Relaxed surfaces of SnZnRu2 (P4/mmm)

Miller indices refer to the conventional cell with roughly a = 3.1 Å, c = 6.2 Å. A slab's termination, or an adsorbate's site, needn't be the most stable one. Unless it was free, the lattice is the bulk crystal's, which may come from another functional.

A (110) slab (10 Ru, 5 Sn and 5 Zn atoms, net moment 6 μB), relaxed in r2SCAN+rVV10:
20
Lattice="4.4164 0 0 0 6.0406 0 0 0 23.2527" pbc="T T F"
Sn 2.208 0 6.96
Zn 2.208 3.02 7.185
Ru 0 1.651 7.345
Ru 0 4.39 7.345
Sn 0 0 9.431
Ru 2.208 1.571 9.36
Ru 2.208 4.47 9.36
Zn 0 3.02 9.517
Sn 2.208 0 11.626
Ru 0 1.554 11.626
Zn 2.208 3.02 11.626
Ru 0 4.487 11.626
Zn 0 3.02 13.735
Sn 0 0 13.822
Ru 2.208 1.571 13.892
Ru 2.208 4.47 13.892
Ru 0 1.651 15.908
Ru 0 4.39 15.908
Zn 2.208 3.02 16.068
Sn 2.208 0 16.292

A (101) slab (16 Ru, 8 Sn and 8 Zn atoms, net moment 7.8 μB), relaxed in r2SCAN+rVV10:
32
Lattice="6.2457 0 0 0 6.8001 0 0 0 25.5162" pbc="T T F"
Zn 0 2.125 7.487
Sn 3.123 4.942 8.243
Ru 1.824 0.521 8.279
Ru 4.422 0.521 8.279
Sn 0 5.234 8.378
Ru 1.539 3.095 9.235
Ru 4.707 3.095 9.235
Zn 0 1.156 10.155
Zn 3.123 1.245 10.305
Ru 1.598 5.968 10.56
Ru 4.648 5.968 10.56
Sn 0 3.897 11.301
Sn 3.123 3.865 11.287
Ru 1.524 1.815 12.184
Ru 4.722 1.815 12.184
Zn 0 6.591 12.739
Zn 3.123 6.638 12.777
Ru 1.599 4.615 13.333
Ru 4.646 4.615 13.333
Sn 3.123 2.532 14.216
Sn 0 2.565 14.229
Ru 1.525 0.461 14.956
Ru 4.721 0.461 14.956
Zn 0 5.184 15.211
Zn 3.123 5.273 15.362
Ru 1.584 3.335 16.281
Ru 4.662 3.335 16.281
Sn 3.123 1.196 17.138
Ru 1.299 5.909 17.237
Ru 4.947 5.909 17.237
Sn 0 1.487 17.273
Zn 3.123 4.304 18.03

A (102) slab (10 Ru, 5 Sn and 5 Zn atoms, net moment 5.4 μB), relaxed in r2SCAN+rVV10:
20
Lattice="3.1228 0 0 0 8.6889 0 0 0 23.1972" pbc="T T F"
Sn 0 4.2 7.066
Zn 0 8.549 7.121
Ru 1.561 1.977 7.24
Ru 1.561 6.443 7.549
Ru 1.561 8.314 9.315
Sn 0 1.938 9.357
Ru 1.561 4.158 9.398
Zn 0 6.194 9.614
Ru 1.561 1.904 11.519
Zn 0 4.054 11.599
Sn 0 8.399 11.599
Ru 1.561 6.205 11.678
Zn 0 1.915 13.583
Ru 1.561 3.951 13.8
Sn 0 6.171 13.841
Ru 1.561 8.483 13.882
Ru 1.561 1.666 15.649
Ru 1.561 6.132 15.957
Sn 0 3.909 16.131
Zn 0 8.249 16.076

A (103) slab (28 Ru, 14 Sn and 14 Zn atoms, net moment 12.8 μB), relaxed in r2SCAN+rVV10:
56
Lattice="6.2457 0 0 0 11.1471 0 0 0 26.2658" pbc="T T F"
Sn 0 0.377 7.264
Zn 0 4.286 7.923
Zn 3.123 4.5 7.893
Ru 1.774 2.281 7.999
Ru 4.471 2.281 7.999
Ru 1.507 6.358 8.559
Ru 4.739 6.358 8.559
Sn 3.123 8.524 8.659
Sn 0 8.569 8.779
Ru 1.62 10.662 9.24
Ru 4.626 10.662 9.24
Zn 0 1.52 9.852
Zn 3.123 1.457 9.954
Ru 1.563 3.682 10.031
Ru 4.683 3.682 10.031
Sn 3.123 5.94 10.625
Sn 0 5.945 10.681
Ru 1.591 8.137 11.035
Ru 4.655 8.137 11.035
Zn 0 10.182 11.329
Zn 3.123 10.193 11.4
Ru 1.526 1.095 11.891
Ru 4.719 1.095 11.891
Sn 3.123 3.267 12.23
Sn 0 3.291 12.26
Ru 1.587 5.419 12.786
Ru 4.658 5.419 12.786
Zn 0 7.529 13.12
Zn 3.123 7.54 13.146
Ru 1.535 9.65 13.48
Ru 4.71 9.65 13.48
Sn 3.123 0.631 14.006
Sn 0 0.656 14.036
Ru 1.597 2.828 14.375
Ru 4.649 2.828 14.375
Zn 0 4.877 14.866
Zn 3.123 4.887 14.937
Ru 1.532 6.933 15.231
Ru 4.714 6.933 15.231
Sn 0 9.129 15.641
Sn 3.123 9.125 15.584
Ru 1.56 0.24 16.235
Ru 4.686 0.24 16.235
Zn 0 2.465 16.312
Zn 3.123 2.402 16.414
Ru 1.503 4.407 17.026
Ru 4.743 4.407 17.026
Sn 3.123 6.5 17.487
Sn 0 6.546 17.607
Ru 1.616 8.711 17.707
Ru 4.629 8.711 17.707
Ru 1.348 1.641 18.267
Ru 4.897 1.641 18.267
Zn 3.123 10.783 18.343
Zn 0 10.57 18.373
Sn 3.123 3.545 19.002

A (110) slab (8 Ru, 4 Sn and 4 Zn atoms), relaxed in RPBE:
16
Lattice="4.5067 0 0 0 6.1552 0 0 0 21.18" pbc="T T F"
Sn 2.253 0 6.948
Zn 2.253 3.078 7.187
Ru 0 1.705 7.383
Ru 0 4.45 7.383
Ru 2.253 1.556 9.385
Ru 2.253 4.599 9.385
Sn 0 0 9.491
Zn 0 3.078 9.625
Zn 2.253 3.078 11.555
Sn 2.253 0 11.689
Ru 0 1.556 11.795
Ru 0 4.599 11.795
Ru 2.253 1.705 13.797
Ru 2.253 4.45 13.797
Zn 0 3.078 13.993
Sn 0 0 14.232
